Relaxed crystal structures

LuCuO2 (R-3m), relaxed in r2SCANh:
{"group": "R-3m", "cell": {"a": 3.426, "c": 17.067}, "sites": [["Lu", "3a", 0, 0, 0], ["Cu", "3b", 0, 0, 0.5], ["O", "6c", 0, 0, 0.3937]]}

KHoO2 (R-3m), relaxed in r2SCANh:
{"group": "R-3m", "cell": {"a": 3.424, "c": 18.537}, "sites": [["K", "3a", 0, 0, 0], ["Ho", "3b", 0, 0, 0.5], ["O", "6c", 0, 0, 0.2284]]}

TlSmTe2 (R-3m), relaxed in r2SCANh:
{"group": "R-3m", "cell": {"a": 4.514, "c": 24.48}, "sites": [["Tl", "3a", 0, 0, 0], ["Sm", "3b", 0, 0, 0.5], ["Te", "6c", 0, 0, 0.239]]}

KLaO2 (R-3m), relaxed in r2SCANh:
{"group": "R-3m", "cell": {"a": 3.712, "c": 18.637}, "sites": [["K", "3a", 0, 0, 0], ["La", "3b", 0, 0, 0.5], ["O", "6c", 0, 0, 0.231]]}

KLaO2 (R-3m), relaxed in HSEsol:
{"group": "R-3m", "cell": {"a": 3.683, "c": 18.454}, "sites": [["K", "3a", 0, 0, 0], ["La", "3b", 0, 0, 0.5], ["O", "6c", 0, 0, 0.2309]]}

RbPrO2 (R-3m), relaxed in r2SCANh:
{"group": "R-3m", "cell": {"a": 3.679, "c": 19.679}, "sites": [["Rb", "3a", 0, 0, 0], ["Pr", "3b", 0, 0, 0.5], ["O", "6c", 0, 0, 0.228]]}

NaLuO2 (R-3m), relaxed in r2SCANh:
{"group": "R-3m", "cell": {"a": 3.316, "c": 16.416}, "sites": [["Na", "3a", 0, 0, 0], ["Lu", "3b", 0, 0, 0.5], ["O", "6c", 0, 0, 0.237]]}

KLuO2 (R-3m), relaxed in r2SCANh:
{"group": "R-3m", "cell": {"a": 3.371, "c": 18.51}, "sites": [["K", "3a", 0, 0, 0], ["Lu", "3b", 0, 0, 0.5], ["O", "6c", 0, 0, 0.228]]}
